Relaxed surfaces of CuInCr4S8 (F-43m)

Miller indices refer to the conventional cell with roughly a = 10.1 Å. A slab's termination, or an adsorbate's site, needn't be the most stable one. Unless it was free, the lattice is the bulk crystal's, which may come from another functional.

A (100) slab (32 Cr, 8 Cu, 8 In and 64 S atoms), relaxed in r2SCAN with the first 58 atoms held:
112
Lattice="7.133 0 0 0 14.266 0 0 0 34.426" pbc="T T F"
Cu 0 0 12.192
Cu 0 7.133 12.192
S 3.567 1.995 13.302
S 3.567 5.138 13.302
S 3.567 9.128 13.302
S 3.567 12.271 13.302
S 0 1.897 13.509
Cr 1.712 3.567 13.508
Cr 5.421 3.567 13.508
S 0 5.236 13.509
S 0 9.03 13.509
Cr 1.712 10.7 13.508
Cr 5.421 10.7 13.508
S 0 12.369 13.509
In 3.567 0 14.702
In 3.567 7.133 14.702
Cr 0 1.855 15.897
S 1.67 3.567 15.895
S 5.463 3.567 15.895
Cr 0 5.278 15.897
Cr 0 8.988 15.897
S 1.67 10.7 15.895
S 5.463 10.7 15.895
Cr 0 12.411 15.897
S 1.572 0 16.103
S 5.561 0 16.103
S 1.572 7.133 16.103
S 5.561 7.133 16.103
Cu 3.567 3.567 17.213
Cu 3.567 10.7 17.213
S 0 1.572 18.324
S 0 5.561 18.324
S 0 8.705 18.324
S 0 12.694 18.324
Cr 1.855 0 18.529
Cr 5.278 0 18.529
S 3.567 1.67 18.531
S 3.567 5.463 18.531
Cr 1.855 7.133 18.529
Cr 5.278 7.133 18.529
S 3.567 8.803 18.531
S 3.567 12.596 18.531
In 0 3.567 19.724
In 0 10.7 19.724
S 1.897 0 20.917
S 5.236 0 20.917
Cr 3.567 1.712 20.918
Cr 3.567 5.421 20.918
S 1.897 7.133 20.917
S 5.236 7.133 20.917
Cr 3.567 8.845 20.918
Cr 3.567 12.554 20.918
S 1.995 3.567 21.124
S 5.138 3.567 21.124
S 1.995 10.7 21.124
S 5.138 10.7 21.124
Cu 0 0 22.235
Cu 0 7.133 22.235
S 0 1.545 8.173
S 0 5.588 8.173
S 0 8.608 8.174
S 0 12.791 8.174
S 3.567 8.606 8.438
S 3.567 12.793 8.438
S 3.567 1.646 8.535
S 3.567 5.487 8.535
Cu 3.567 10.7 8.63
Cr 1.786 0.07 8.686
Cr 5.347 0.07 8.686
Cr 1.786 7.063 8.686
Cr 5.347 7.063 8.686
In 0 10.7 9.446
In 0 3.567 9.53
Cr 3.567 1.746 10.89
Cr 3.567 5.387 10.89
Cr 3.567 8.84 10.893
Cr 3.567 12.559 10.893
S 1.905 0.011 10.971
S 5.228 0.011 10.971
S 1.905 7.122 10.971
S 5.228 7.122 10.971
S 1.959 10.7 11.032
S 5.174 10.7 11.032
S 1.963 3.567 11.068
S 5.17 3.567 11.068
S 3.567 1.953 23.394
S 3.567 5.18 23.394
S 3.567 9.103 23.359
S 3.567 12.296 23.359
S 0 1.9 23.455
Cr 1.719 3.567 23.531
Cr 5.414 3.567 23.531
S 0 5.233 23.455
S 0 9.042 23.455
Cr 1.731 10.7 23.538
Cr 5.402 10.7 23.538
S 0 12.357 23.455
In 3.567 7.186 24.939
In 3.567 14.213 24.939
Cr 0 1.703 25.74
Cu 3.567 3.567 25.75
Cr 0 5.43 25.74
Cr 0 9.002 25.742
Cr 0 12.397 25.742
S 1.628 10.7 25.894
S 5.505 10.7 25.894
S 1.486 3.567 25.988
S 5.647 3.567 25.988
S 1.511 7.168 26.255
S 5.622 7.168 26.255
S 1.511 14.231 26.255
S 5.622 14.231 26.255

A (311) slab (32 Cr, 8 Cu, 8 In and 64 S atoms), relaxed in r2SCAN with the first 40 atoms held:
112
Lattice="12.3184 0 0 -4.0575 13.644 0 0 0 27.228" pbc="T T F"
Cu 8.188 2.501 11.397
Cu 6.159 9.323 11.397
S 4.999 5.253 11.553
S 2.971 12.075 11.553
S 6.015 1.833 11.806
S 3.986 8.655 11.806
S -0.032 1.663 11.911
S -1.16 5.474 11.913
S -2.06 8.485 11.911
S -3.189 12.296 11.913
Cr 2.111 0.661 12.525
Cr 0.082 7.483 12.525
S 3.103 2.723 13.219
S 2.053 6.334 13.229
S 1.075 9.545 13.219
S 0.024 13.156 13.229
S 8.438 6.3 13.251
S 6.409 13.122 13.251
S 9.262 2.842 13.413
S 7.234 9.664 13.413
In 6.141 5.605 13.677
In 4.112 12.427 13.677
Cr 5.05 1.567 13.977
Cr 3.021 8.389 13.977
Cr 11.209 1.642 14.1
Cr 10.252 4.905 14.106
Cr 9.18 8.464 14.1
Cr 8.224 11.727 14.106
Cu 2.029 4.365 14.437
Cu 0 11.187 14.437
S 0.869 0.296 14.593
S -1.16 7.118 14.593
S -0.144 3.698 14.847
S -2.173 10.52 14.847
S 7.028 0.517 14.953
S 6.128 3.527 14.951
S 4.999 7.339 14.953
S 4.099 10.349 14.951
Cr 8.27 2.526 15.565
Cr 6.241 9.348 15.565
S 8.501 2.58 7.022
S 6.472 9.402 7.022
S 7.252 5.946 7.356
S 5.223 12.768 7.356
Cr 10.131 1.218 8.121
Cr 9.094 4.622 8.116
Cr 8.102 8.04 8.121
Cr 7.065 11.444 8.116
S 11.14 3.386 8.388
S 9.111 10.208 8.388
In 6.765 2.047 8.61
In 4.736 8.869 8.61
S 9.995 6.736 8.674
S 7.966 13.558 8.674
S 4.978 3.605 8.829
S 4.071 6.596 8.823
S 2.95 10.427 8.829
S 2.042 13.418 8.823
Cu 1.636 0.533 9.148
Cu -0.392 7.355 9.149
Cr 6.152 5.592 9.452
Cr 4.124 12.414 9.452
S 9.223 0.845 10.22
S 2.259 4.428 10.173
S 8.176 4.463 10.234
S 7.195 7.667 10.22
S 0.23 11.25 10.173
S 6.147 11.285 10.234
S 3.206 1.01 10.428
S 1.177 7.832 10.428
In -0.03 3.736 10.519
In -2.059 10.558 10.519
Cr 4.083 3.115 11.029
Cr 3.056 6.527 11.022
Cr 9.177 6.518 10.963
Cr 2.054 9.937 11.029
Cr 1.028 13.349 11.022
Cr 7.148 13.34 10.963
S 4.259 1.329 16.291
S 10.265 1.432 16.303
S 9.307 4.553 16.279
S 2.23 8.151 16.291
S 8.236 8.254 16.303
S 7.279 11.375 16.279
S 3.152 4.72 16.374
S 1.124 11.542 16.374
In 1.919 0.628 16.824
In -0.11 7.45 16.824
Cr -0.973 3.474 16.968
Cu 8.021 6.183 17.003
Cr -3.001 10.296 16.968
Cu 5.992 13.005 17.003
Cr 6.116 0.042 17.092
Cr 5.106 3.417 17.098
Cr 4.087 6.864 17.092
Cr 3.077 10.239 17.098
S 7.07 2.167 17.674
S 5.041 8.989 17.674
S 6.048 5.573 17.825
S 4.019 12.395 17.825
S 0.823 2.416 18.115
S -0.062 5.346 18.105
S -1.206 9.238 18.115
S -2.091 12.168 18.105
Cr 2.108 4.405 18.387
Cr 0.079 11.227 18.387
S 2.971 6.492 19.24
S 0.942 13.314 19.24
S 4.033 3.242 19.282
S 2.004 10.064 19.282
Cr 4.762 5.288 19.617
Cr 2.733 12.11 19.617

A (100) slab (16 Cr, 4 Cu, 4 In and 32 S atoms), relaxed in r2SCAN with the first 28 atoms held:
56
Lattice="7.133 0 0 0 7.133 0 0 0 33.3155" pbc="T T F"
Cu 0 0 12.192
S 1.995 3.567 13.302
S 5.138 3.567 13.302
S 1.897 0 13.509
S 5.236 0 13.509
Cr 3.567 1.712 13.508
Cr 3.567 5.421 13.508
In 0 3.567 14.702
Cr 1.855 0 15.897
Cr 5.278 0 15.897
S 3.567 1.67 15.895
S 3.567 5.463 15.895
S 0 1.572 16.103
S 0 5.561 16.103
Cu 3.567 3.567 17.213
S 1.572 0 18.324
S 5.561 0 18.324
Cr 0 1.855 18.529
S 1.67 3.567 18.531
S 5.463 3.567 18.531
Cr 0 5.278 18.529
In 3.567 0 19.724
S 0 1.897 20.917
Cr 1.712 3.567 20.918
Cr 5.421 3.567 20.918
S 0 5.236 20.917
S 3.567 1.995 21.124
S 3.567 5.138 21.124
S 1.523 0 8.14
S 5.61 0 8.14
S 1.5 3.567 8.413
S 5.633 3.567 8.413
Cr 0 1.743 8.672
Cr 0 5.39 8.672
Cu 3.567 3.567 8.786
In 3.567 0 9.482
Cr 1.704 3.567 10.901
Cr 5.429 3.567 10.901
S 0 1.901 10.98
S 3.567 1.964 11.028
S 0 5.232 10.98
S 3.567 5.169 11.028
Cu 0 0 22.186
S 1.906 0 23.435
S 5.227 0 23.435
S 1.957 3.567 23.364
S 5.176 3.567 23.364
Cr 3.567 1.742 23.538
Cr 3.567 5.391 23.538
In 0 3.567 24.967
Cr 1.838 0 25.707
Cr 5.295 0 25.707
S 3.567 1.615 25.887
S 3.567 5.518 25.887
S 0 1.482 26.225
S 0 5.651 26.225

A (211) slab (24 Cr, 6 Cu, 6 In and 48 S atoms, net moment 0.7 μB), relaxed in r2SCAN with the first 36 atoms held:
84
Lattice="7.133 0 0 0 17.4466 0 0 0 28.6202" pbc="T T F"
S 3.567 5.014 11.393
S 1.67 16.662 12.251
S 5.463 16.662 12.251
Cr 1.855 3.648 12.352
Cr 5.278 3.648 12.352
S 1.995 8.058 12.421
S 5.138 8.058 12.421
S 0 2.245 13.089
Cr 0 15.263 13.238
S 3.567 2.284 13.315
Cr 3.567 6.423 13.32
S 3.567 10.622 13.332
In 3.567 13.059 13.329
Cu 3.567 17.421 13.329
S 0 10.821 13.446
S 1.897 5.023 14.304
S 5.236 5.023 14.304
Cr 1.712 9.455 14.406
Cr 5.421 9.455 14.406
S 1.572 13.865 14.474
S 5.561 13.865 14.474
S 3.567 8.052 15.142
Cr 3.567 3.624 15.291
In 0 1.42 15.382
Cu 0 5.781 15.382
S 0 8.091 15.368
Cr 0 12.23 15.374
S 0 16.429 15.385
S 3.567 16.628 15.499
S 1.67 10.829 16.358
S 5.463 10.829 16.358
S 1.995 2.226 16.527
S 5.138 2.226 16.527
Cr 1.855 15.262 16.459
Cr 5.278 15.262 16.459
S 0 13.859 17.195
S 0 10.57 7.051
S 3.567 10.857 7.329
In 0 12.693 8.194
Cr 1.786 9.648 8.343
Cr 5.347 9.648 8.343
S 2.015 13.936 8.251
S 5.118 13.936 8.251
S 0 8.102 8.859
S 3.567 8.286 9.098
Cr 3.567 12.376 9.186
S 3.567 16.459 9.161
S 0 16.666 9.34
Cu 3.567 6.321 9.78
Cr 1.739 15.312 10.231
Cr 5.394 15.312 10.231
S 1.895 10.925 10.253
S 5.238 10.925 10.253
S 1.57 2.299 10.363
S 5.563 2.299 10.363
In 3.567 0.997 10.467
S 3.567 13.9 11.045
In 0 7.239 11.15
Cr 0 0.68 11.221
Cr 3.567 9.471 11.214
S 0 4.837 11.321
Cu 0 11.673 11.299
S 0 13.949 11.269
Cu 3.567 11.709 16.958
Cr 0 9.347 17.273
S 3.567 4.867 17.426
S 3.567 13.852 17.396
Cr 3.567 0.675 17.461
S 0 4.956 17.468
In 3.567 7.375 17.522
S 1.855 16.674 18.431
S 5.278 16.674 18.431
Cr 1.802 3.637 18.467
Cr 5.331 3.637 18.467
S 1.532 8.165 18.672
S 5.601 8.165 18.672
Cu 0 0.154 19.067
Cr 3.567 15.348 19.063
Cr 0 6.436 19.209
S 3.567 2.246 19.313
S 0 2.297 19.452
S 1.691 5.158 20.381
S 5.442 5.158 20.381
Cr 0 3.895 20.983

A (310) slab (32 Cr, 8 Cu, 8 In and 64 S atoms), relaxed in r2SCAN with the first 54 atoms held:
112
Lattice="10.043 0 0 0 15.9499 0 0 0 29.0732" pbc="T T F"
S 8.933 6.191 11.441
S 8.725 14.253 11.397
S 6.132 0.703 11.955
S 1.318 8.722 12.042
Cu 5.022 4.785 12.144
Cr 3.705 8.74 12.08
In 2.511 12.76 12.144
S 1.318 0.848 12.246
Cr 3.705 0.83 12.208
S 6.132 8.867 12.333
S 8.933 3.379 12.847
Cr 6.338 11.229 12.91
S 8.725 11.267 12.891
Cr 1.316 3.126 12.974
S 3.704 3.088 12.992
S 3.911 10.976 13.036
S 1.111 5.488 13.55
S 6.339 13.507 13.637
In 7.532 1.595 13.739
Cu 0 9.57 13.739
Cr 8.727 13.525 13.675
S 6.339 5.633 13.841
Cr 8.727 5.615 13.803
S 1.111 13.652 13.928
S 3.911 8.164 14.442
Cr 1.316 0.064 14.505
S 3.704 0.102 14.486
Cr 6.338 7.911 14.569
S 8.725 7.873 14.587
S 8.933 15.761 14.631
S 6.132 10.273 15.145
S 1.318 2.342 15.232
Cr 3.705 2.36 15.27
In 2.511 6.38 15.334
Cu 5.022 14.355 15.334
S 1.318 10.418 15.436
Cr 3.705 10.399 15.398
S 6.132 2.487 15.523
S 8.933 12.949 16.037
Cr 6.338 4.849 16.1
S 8.725 4.887 16.081
S 3.911 4.596 16.226
Cr 1.316 12.696 16.164
S 3.704 12.658 16.182
S 1.111 15.058 16.74
S 6.339 7.127 16.827
Cu 0 3.19 16.929
Cr 8.727 7.145 16.865
In 7.532 11.165 16.929
S 6.339 15.203 17.031
Cr 8.727 15.184 16.993
S 1.111 7.272 17.118
S 3.911 1.784 17.632
S 3.704 9.672 17.676
S 0.835 2.16 7.088
S 6.336 2.435 7.525
Cr 8.734 2.45 7.69
S 3.887 4.97 7.971
S 8.552 4.659 8.106
Cr 6.203 4.68 8.357
S 6.095 7.05 8.646
In 2.471 3.023 8.682
Cu 0.201 5.608 8.972
S 1.43 7.343 9.003
Cr 3.777 7.013 9.14
S 8.945 9.833 9.554
S 3.589 9.338 9.693
S 3.939 1.407 9.821
S 8.617 1.683 9.815
Cr 6.222 1.843 9.797
Cr 1.221 9.544 9.92
Cu 5.037 10.794 10.059
S 1.141 11.886 10.26
In 7.514 8.011 10.428
S 6.324 4 10.542
Cr 8.714 3.958 10.549
S 1.131 4.074 10.624
S 6.509 12.167 10.602
Cr 8.868 11.928 10.706
Cu 9.744 0.186 10.955
S 3.965 14.521 11.235
Cr 1.331 6.441 11.346
S 3.709 6.459 11.369
Cr 6.287 14.31 11.525
Cr 1.28 9.683 17.575
S 8.716 1.507 17.686
Cr 6.327 1.549 17.772
S 8.989 9.393 17.804
Cu 4.701 7.768 18.126
S 6.165 3.916 18.353
S 1.385 11.875 18.391
Cr 3.789 12.015 18.367
S 1.335 3.941 18.513
Cr 3.736 3.958 18.541
In 2.509 15.887 18.704
S 6.14 12.039 18.768
S 8.952 6.5 19.22
Cr 6.347 14.431 19.163
S 8.711 14.506 19.248
Cr 1.208 6.086 19.278
S 3.602 6.253 19.278
S 3.973 14.08 19.503
Cr 8.714 0.856 19.885
S 6.349 0.708 19.976
S 1.026 0.865 20.408
In 7.485 4.816 20.37
Cr 1.246 3.219 20.68
S 3.638 3.156 20.76
S 8.941 2.928 21.058
Cr 3.737 5.336 21.354
S 1.345 5.446 21.527
S 5.862 5.695 21.964

A (210) slab (24 Cr, 6 Cu, 6 In and 48 S atoms), relaxed in r2SCAN with the first 41 atoms held:
84
Lattice="10.0876 0 0 5.0438 11.2384 0 0 0 29.386" pbc="T T F"
S 3.932 2.717 11.677
S 6.385 8.491 11.832
Cr 6.355 2.811 11.949
S 11.199 8.202 11.945
Cr 8.776 8.476 11.858
S 8.746 2.799 11.976
Cu 5.044 6.711 12.439
S 11.199 5.22 12.934
Cr 6.355 10.611 12.93
S 8.746 10.623 12.903
S 6.385 4.931 13.047
Cr 8.776 4.946 13.021
S 14.02 10.705 13.201
In 2.522 3.336 13.566
S 8.976 7.205 13.931
S 6.385 1.74 14.086
Cr 8.776 1.725 14.112
S 1.111 1.451 14.198
S 3.702 7.287 14.23
Cr 11.399 7.299 14.202
Cu 10.088 11.198 14.693
Cr 6.355 3.86 15.184
S 8.746 3.872 15.157
S 6.155 9.707 15.188
S 11.429 9.419 15.3
Cr 13.82 9.433 15.274
S 3.932 3.954 15.455
In 7.566 7.823 15.82
S 8.976 0.454 16.185
S 11.429 6.227 16.339
Cr 3.732 6.212 16.365
Cr 1.312 0.548 16.456
S 3.702 0.536 16.483
S 6.155 5.939 16.452
Cu 10.088 4.447 16.947
S 6.155 2.956 17.441
Cr 11.399 8.347 17.437
S 13.79 8.359 17.41
Cr 3.732 2.682 17.528
S 1.341 2.668 17.554
S 8.976 8.441 17.709
S 9.222 4.9 7.092
S 3.666 5.063 7.555
Cr 11.359 5.104 7.74
S 6.166 7.544 8.325
S 11.604 7.231 8.44
Cr 3.865 7.16 8.671
In 7.579 5.53 8.777
S 14.034 9.472 9.286
Cu 9.877 7.994 9.41
S 6.125 3.756 9.675
S 11.534 3.966 9.703
Cr 3.844 4.17 9.716
S 8.611 9.688 9.652
Cr 6.26 9.439 9.759
S 6.116 0.739 10.633
Cu 10.405 2.311 10.64
S 1.396 0.402 10.748
Cr 11.422 6.119 10.734
S 3.708 6.207 10.753
S 8.961 6.23 10.834
Cr 3.81 0.429 10.894
In 12.642 10.13 11.214
In 7.583 1.04 18.221
S 3.896 4.943 18.453
Cr 8.843 10.786 18.516
S 8.719 4.922 18.618
S 6.448 10.747 18.617
Cr 6.326 4.99 18.661
S 11.154 10.408 18.74
Cu 5.379 8.825 18.751
S 3.673 1.6 19.642
Cr 1.29 1.707 19.625
Cr 8.878 6.947 19.663
S 6.479 7.152 19.69
S 11.17 7.347 19.678
S 9.037 1.628 20.093
In 2.56 5.533 20.552
S 6.457 3.78 20.701
Cr 8.827 3.936 20.692
S 11.179 3.585 21.036
Cr 6.295 5.858 21.559
S 8.667 6.009 21.806
S 4.189 6.137 22.251

A (111) slab (16 Cr, 4 Cu, 4 In and 32 S atoms), relaxed in r2SCAN with the first 22 atoms held:
56
Lattice="7.133 0 0 0 12.3184 0 0 0 25.1503" pbc="T T F"
S 3.567 6.118 10.548
S 0 12.277 10.548
S 3.567 0.071 10.748
S 0 6.23 10.748
S 1.897 2.983 10.768
S 5.236 2.983 10.768
S 1.67 9.142 10.768
S 5.463 9.142 10.768
Cu 0 4.058 11.532
Cu 3.567 10.217 11.532
Cr 3.567 1.993 12.165
Cr 0 8.152 12.165
In 3.567 6.105 12.985
In 0 12.264 12.985
S 1.995 1.087 13.796
S 5.138 1.087 13.796
S 3.567 3.808 13.801
S 0 4.034 13.841
S 1.572 7.246 13.796
S 5.561 7.246 13.796
S 0 9.967 13.801
S 3.567 10.193 13.841
S 0 1.768 7.94
S 2.021 5.233 7.928
S 5.112 5.233 7.928
S 3.567 7.927 7.94
S 1.546 11.392 7.928
S 5.587 11.392 7.928
S 3.567 1.996 8.028
S 0 8.155 8.028
In 0 4.094 8.467
In 3.567 10.253 8.467
Cr 1.822 1.025 9.317
Cr 5.311 1.025 9.317
Cr 3.567 4.014 9.31
Cr 1.745 7.184 9.317
Cr 5.388 7.184 9.317
Cr 0 10.173 9.31
Cr 1.784 3.023 15.186
Cr 5.349 3.023 15.186
Cr 0 6.084 15.184
Cr 1.783 9.182 15.186
Cr 5.35 9.182 15.186
Cr 3.567 12.243 15.184
S 3.567 1.985 16.441
S 0 8.144 16.441
S 0 2.08 16.531
S 3.567 8.239 16.531
S 1.727 5.021 16.568
S 5.406 5.021 16.568
S 1.839 11.181 16.568
S 5.294 11.181 16.568
Cu 3.567 6.106 16.889
Cu 0 12.266 16.889
Cr 0 4.038 17.618
Cr 3.567 10.197 17.618

A (110) slab (16 Cr, 4 Cu, 4 In and 32 S atoms), relaxed in r2SCAN:
56
Lattice="7.133 0 0 0 10.043 0 0 0 29.029" pbc="T T F"
S 3.567 0.887 7.081
S 3.567 6.433 7.552
Cr 3.567 8.82 7.785
In 3.567 2.479 8.939
S 1.599 3.976 9.077
S 5.534 3.976 9.077
Cr 2.009 6.269 9.305
Cr 5.124 6.269 9.305
S 1.869 8.667 9.286
S 5.264 8.667 9.286
Cu 0 9.771 9.646
S 0 6.144 10.637
Cr 0 3.748 10.877
S 3.567 6.356 10.991
Cr 3.567 8.778 10.993
S 3.567 1.156 11.125
S 0 1.373 11.079
Cr 1.729 1.357 12.721
Cr 5.404 1.357 12.721
S 1.654 3.735 12.686
S 5.479 3.735 12.686
In 0 7.518 12.686
Cu 3.567 4.992 12.813
S 1.979 8.961 12.776
S 5.154 8.961 12.776
S 3.567 1.135 14.319
S 0 1.348 14.375
Cr 0 3.728 14.389
Cr 3.567 8.75 14.639
S 0 6.156 14.709
S 3.567 6.37 14.653
Cu 0 10.013 16.215
In 3.567 2.496 16.342
S 1.587 3.939 16.252
S 5.546 3.939 16.252
Cr 1.838 6.378 16.307
Cr 5.295 6.378 16.307
S 1.912 8.756 16.342
S 5.221 8.756 16.342
S 0 6.178 17.902
S 3.567 6.395 17.948
S 0 1.335 18.037
Cr 0 3.756 18.035
Cr 3.567 8.769 18.151
S 3.567 1.122 18.391
Cu 3.567 4.749 19.382
Cr 1.558 1.247 19.722
Cr 5.576 1.247 19.722
S 1.698 3.646 19.741
S 5.436 3.646 19.741
S 1.967 8.997 19.951
S 5.166 8.997 19.951
In 0 7.5 20.089
Cr 0 3.798 21.243
S 0 1.411 21.476
S 0 5.908 21.946
